Relaxed surfaces of HfTi3S6 (R-3)

Miller indices refer to the conventional cell with roughly a = 6.0 Å, c = 17.4 Å. A slab's termination, or an adsorbate's site, needn't be the most stable one. Unless it was free, the lattice is the bulk crystal's, which may come from another functional.

A (11-23) slab (8 Hf, 48 S and 24 Ti atoms), relaxed in r2SCAN:
80
Lattice="10.5124 0 0 -3.5041 13.063 0 0 0 25.7489" pbc="T T F"
S 8.62 1.443 8.051
S 6.933 7.87 8.117
S 1.862 1.22 8.503
S 0.111 7.73 8.508
S 5.23 1.17 8.685
S 3.49 7.692 8.669
S 5.223 4.548 8.944
Hf -0.076 2.726 9
S 1.743 4.545 9.032
S 8.786 4.611 8.988
S 3.524 11.047 9.014
S 0.03 11.084 9.047
Ti 7.01 2.824 9.058
Ti 3.588 2.856 9.093
Hf -1.762 9.325 9.08
Ti 1.828 9.355 9.115
S 6.958 11.029 9.091
Ti 5.178 9.37 9.151
Ti 6.975 5.92 9.46
Ti 3.492 0.275 10.062
Ti 1.729 6.784 10.074
S 7.009 2.419 11.336
S 3.478 2.43 11.38
S 0.017 2.488 11.386
Ti 8.711 4.24 11.414
S -1.718 8.993 11.436
S 1.72 8.957 11.388
S 5.239 8.97 11.415
Hf 5.231 4.259 11.525
Ti 1.807 4.271 11.586
Ti 0.052 10.807 11.616
Hf 3.476 10.821 11.575
Ti 6.966 10.776 11.578
S 0.022 5.969 11.712
S 3.456 6.043 11.747
S -1.734 12.511 11.698
S 5.282 12.545 11.699
S 1.701 12.586 11.73
S 7.056 6.061 11.79
Ti 8.77 1.613 12.817
Ti 6.999 8.257 12.932
S 1.801 3.827 14.002
S 8.713 3.809 13.959
S 5.235 3.901 14.037
S 0.051 10.346 14.019
S 3.486 10.422 14.051
S 6.983 10.388 14.05
Ti 1.7 12.126 14.133
Hf 0.025 5.611 14.224
Ti 3.449 5.599 14.163
Hf -1.724 12.112 14.174
Ti 5.298 12.157 14.171
S 0.017 0.899 14.334
S 6.974 0.877 14.313
Ti 7.058 5.63 14.335
S 3.536 0.913 14.361
S 1.778 7.44 14.369
S 5.239 7.382 14.363
S -1.753 7.451 14.413
Ti 3.527 3.086 15.675
Ti 1.764 9.595 15.686
Ti 8.794 3.95 16.289
Ti 0.079 0.5 16.597
Ti 3.428 0.515 16.634
Hf 7.018 0.545 16.669
S 3.513 5.325 16.717
Ti -1.754 7.045 16.691
Ti 1.668 7.014 16.656
Hf 5.332 7.144 16.749
S 1.722 11.849 16.702
S -1.772 11.886 16.735
S 5.306 11.903 16.658
S 0.033 5.322 16.805
S 6.983 5.258 16.761
S 1.767 2.177 17.08
S 0.027 8.7 17.063
S 5.145 2.14 17.241
S 3.394 8.65 17.246
S 8.836 2 17.632
S 7.149 8.426 17.698

A (11-23) slab with H added as an adsorbate (1 H, 8 Hf, 48 S and 24 Ti atoms), relaxed in r2SCAN with the first 41 atoms held:
81
Lattice="10.5124 0 0 -3.5041 13.063 0 0 0 25.7489" pbc="T T F"
S 8.62 1.443 6.801
S 6.933 7.87 6.867
S 1.862 1.22 7.253
S 0.111 7.73 7.258
S 5.23 1.17 7.435
S 3.49 7.692 7.419
Hf -0.076 2.726 7.75
S 5.223 4.548 7.694
S 8.786 4.611 7.738
Ti 7.01 2.824 7.808
Ti 3.588 2.856 7.843
S 1.743 4.545 7.782
Hf -1.762 9.325 7.83
S 3.524 11.047 7.764
S 6.958 11.029 7.841
S 0.03 11.084 7.797
Ti 1.828 9.355 7.865
Ti 5.178 9.37 7.901
Ti 6.975 5.92 8.21
Ti 3.492 0.275 8.812
Ti 1.729 6.784 8.824
S 3.478 2.43 10.13
S 7.009 2.419 10.086
S 0.017 2.488 10.136
S 1.72 8.957 10.138
Ti 8.711 4.24 10.164
S -1.718 8.993 10.186
S 5.239 8.97 10.165
Ti 1.807 4.271 10.336
Hf 5.231 4.259 10.275
Hf 3.476 10.821 10.325
Ti 6.966 10.776 10.328
Ti 0.052 10.807 10.366
S -1.734 12.511 10.448
S 5.282 12.545 10.449
S 0.022 5.969 10.462
S 3.456 6.043 10.497
S 7.056 6.061 10.54
S 1.701 12.586 10.48
Ti 8.77 1.613 11.567
Ti 6.999 8.257 11.682
S 1.803 3.817 12.747
S 8.704 3.82 12.717
S 5.243 3.902 12.793
S 0.042 10.342 12.762
S 3.484 10.422 12.8
S 6.981 10.384 12.802
Ti 3.451 5.591 12.907
Hf -1.728 12.115 12.92
Ti 1.694 12.123 12.884
Ti 5.306 12.155 12.919
Hf 0.038 5.608 12.974
S 0.017 0.902 13.083
S 3.536 0.909 13.106
S 6.978 0.867 13.067
Ti 7.047 5.648 13.131
S 1.78 7.441 13.105
S 5.221 7.38 13.095
S -1.749 7.44 13.152
Ti 3.535 3.055 14.416
Ti 1.747 9.599 14.409
Ti 8.773 3.978 15.053
Ti 0.082 0.511 15.347
Ti 3.433 0.501 15.382
Hf 7.019 0.538 15.423
Ti -1.626 6.948 15.406
Ti 1.645 6.997 15.391
S 5.311 11.895 15.416
S 0.088 5.26 15.533
S 3.493 5.304 15.472
Hf 5.205 7.099 15.453
S 1.727 11.837 15.453
S -1.776 11.879 15.487
S 6.991 5.327 15.585
S 1.775 2.168 15.835
S 0.021 8.689 15.83
S 5.148 2.13 15.995
S 3.39 8.672 15.984
H 7.167 9.582 16.334
S 8.834 2.002 16.373
S 7.141 8.27 16.661

A (11-23) slab with H added as an adsorbate (1 H, 8 Hf, 48 S and 24 Ti atoms), relaxed in r2SCAN with the first 41 atoms held:
81
Lattice="10.5124 0 0 -3.5041 13.063 0 0 0 25.7489" pbc="T T F"
S 8.62 1.443 6.801
S 6.933 7.87 6.867
S 1.862 1.22 7.253
S 0.111 7.73 7.258
S 5.23 1.17 7.435
S 3.49 7.692 7.419
Hf -0.076 2.726 7.75
S 5.223 4.548 7.694
S 8.786 4.611 7.738
Ti 7.01 2.824 7.808
Ti 3.588 2.856 7.843
S 1.743 4.545 7.782
Hf -1.762 9.325 7.83
S 3.524 11.047 7.764
S 6.958 11.029 7.841
S 0.03 11.084 7.797
Ti 1.828 9.355 7.865
Ti 5.178 9.37 7.901
Ti 6.975 5.92 8.21
Ti 3.492 0.275 8.812
Ti 1.729 6.784 8.824
S 3.478 2.43 10.13
S 7.009 2.419 10.086
S 0.017 2.488 10.136
S 1.72 8.957 10.138
Ti 8.711 4.24 10.164
S -1.718 8.993 10.186
S 5.239 8.97 10.165
Ti 1.807 4.271 10.336
Hf 5.231 4.259 10.275
Hf 3.476 10.821 10.325
Ti 6.966 10.776 10.328
Ti 0.052 10.807 10.366
S -1.734 12.511 10.448
S 5.282 12.545 10.449
S 0.022 5.969 10.462
S 3.456 6.043 10.497
S 7.056 6.061 10.54
S 1.701 12.586 10.48
Ti 8.77 1.613 11.567
Ti 6.999 8.257 11.682
S 1.805 3.828 12.747
S 8.717 3.81 12.695
S 5.236 3.9 12.785
S 0.057 10.359 12.777
S 3.493 10.411 12.809
S 6.962 10.4 12.802
Ti 3.449 5.6 12.919
Ti 1.743 12.127 12.879
Ti 5.249 12.18 12.921
S 0.036 0.852 12.978
Hf 0.03 5.612 12.97
Hf -1.733 12.103 12.951
S 3.531 0.909 13.135
S 6.953 0.904 13.068
Ti 7.071 5.618 13.068
S 1.782 7.445 13.12
S 5.25 7.37 13.12
S -1.749 7.445 13.168
Ti 3.508 3.095 14.418
Ti 1.769 9.592 14.446
H -0.338 2.548 14.631
Ti 8.892 3.816 15.04
Ti -0.088 0.907 15.313
Ti 3.425 0.545 15.42
Hf 6.97 0.573 15.443
Ti -1.756 7.012 15.44
Ti 1.696 7.023 15.408
S 5.341 12.045 15.393
S 7.026 5.198 15.5
S 3.522 5.324 15.469
Hf 5.364 7.095 15.5
S 1.713 11.86 15.476
S -1.887 12.081 15.466
S 0.045 5.314 15.56
S 0.039 8.68 15.831
S 1.856 2.232 15.993
S 5.139 2.19 15.991
S 3.428 8.639 15.976
S 7.167 8.371 16.48
S 8.662 2.033 16.621
